Relaxed structures: Fm-3m YH2(111) on P63/mmc Mg(0001)

3 cells of YH2(111) on 4 of Mg(0001), with [11-2] along [11-20]; the film is strained by −1.2% and −1.2% in the plane and +0.5% along its normal. The learned potential PET-MAD placed the film on the substrate, for up to three pairs of terminations. DFT then relaxed up to 6 Å on each side of the interface, with the rest of the substrate held and the rest of the film rigid, and the same atoms of each slab alone.

The interface (24 H, 20 Mg and 12 Y atoms), relaxed in r2SCAN+rVV10:
56
Lattice="6.2835 0 0 -3.1418 5.4417 0 0 0 38.4" pbc="T T F"
Mg 1.571 0.907 7.525
Mg 4.713 0.907 7.525
Mg 0 3.628 7.525
Mg 3.142 3.628 7.525
Mg 0.001 1.813 10.142
Mg 3.143 1.813 10.142
Mg -1.57 4.534 10.142
Mg 1.572 4.534 10.142
Mg 1.571 0.907 12.739
Mg 4.713 0.907 12.739
Mg 0 3.628 12.739
Mg 3.142 3.628 12.739
Mg -0.008 1.816 15.296
Mg 3.098 1.825 15.349
Mg -1.569 4.505 15.344
Mg 1.587 4.566 15.342
Mg 1.49 0.797 17.876
Mg 4.652 1.028 17.882
Mg 0.132 3.618 17.882
Mg 3.141 3.63 18.163
H 3.143 3.624 20.292
H 0.003 5.44 20.525
H 0.003 1.813 20.559
Y 2.102 1.819 20.934
Y -1.057 3.627 20.933
Y 2.102 5.43 20.931
H 4.188 1.813 21.738
H 1.052 3.627 21.738
H -2.094 5.435 21.739
H 5.232 0.005 23.171
H 2.088 1.801 23.171
H -1.035 3.621 23.171
Y 4.186 1.817 23.982
Y 1.057 3.626 23.982
Y -2.096 5.431 23.981
H 0.001 1.81 24.719
H 3.143 3.624 24.734
H 0.001 5.438 24.721
H 4.191 1.809 26.205
H 1.049 3.623 26.205
H -2.093 5.437 26.205
Y 0.001 1.809 26.963
Y 3.142 3.623 26.963
Y 0.001 5.437 26.963
H 2.095 1.81 27.751
H -1.046 3.624 27.751
H 2.095 5.438 27.751
H 0.001 1.808 29.247
H 3.143 3.622 29.247
H 0.001 5.436 29.247
Y 2.098 1.808 29.944
Y -1.044 3.622 29.944
Y 2.098 5.436 29.944
H 4.19 1.812 30.887
H 1.048 3.626 30.887
H -2.094 5.44 30.887

The strained slab of Fm-3m YH2(111) alone (24 H and 12 Y atoms), relaxed in r2SCAN+rVV10:
36
Lattice="6.2835 0 0 -3.1418 5.4417 0 0 0 24" pbc="T T F"
H 0.002 1.806 6.614
H 3.144 3.62 6.614
H 0.002 5.434 6.614
Y 2.097 1.806 7.575
Y -1.045 3.62 7.575
Y 2.097 5.434 7.575
H 4.191 1.806 8.221
H 1.05 3.62 8.221
H -2.092 5.434 8.221
H 2.096 1.802 9.735
H -1.046 3.616 9.735
H 2.096 5.43 9.735
Y 4.19 1.801 10.498
Y 1.048 3.615 10.498
Y -2.094 5.429 10.498
H 0.001 1.802 11.28
H 3.143 3.616 11.28
H 0.001 5.43 11.28
H 4.192 1.802 12.742
H 1.05 3.616 12.742
H -2.092 5.43 12.742
Y 0.002 1.802 13.5
Y 3.144 3.616 13.5
Y 0.002 5.43 13.5
H 2.097 1.803 14.287
H -1.045 3.616 14.287
H 2.097 5.43 14.287
H 0.002 1.8 15.783
H 3.144 3.614 15.783
H 0.002 5.428 15.783
Y 2.1 1.801 16.48
Y -1.042 3.615 16.48
Y 2.1 5.428 16.48
H 4.191 1.805 17.424
H 1.05 3.619 17.424
H -2.092 5.433 17.424
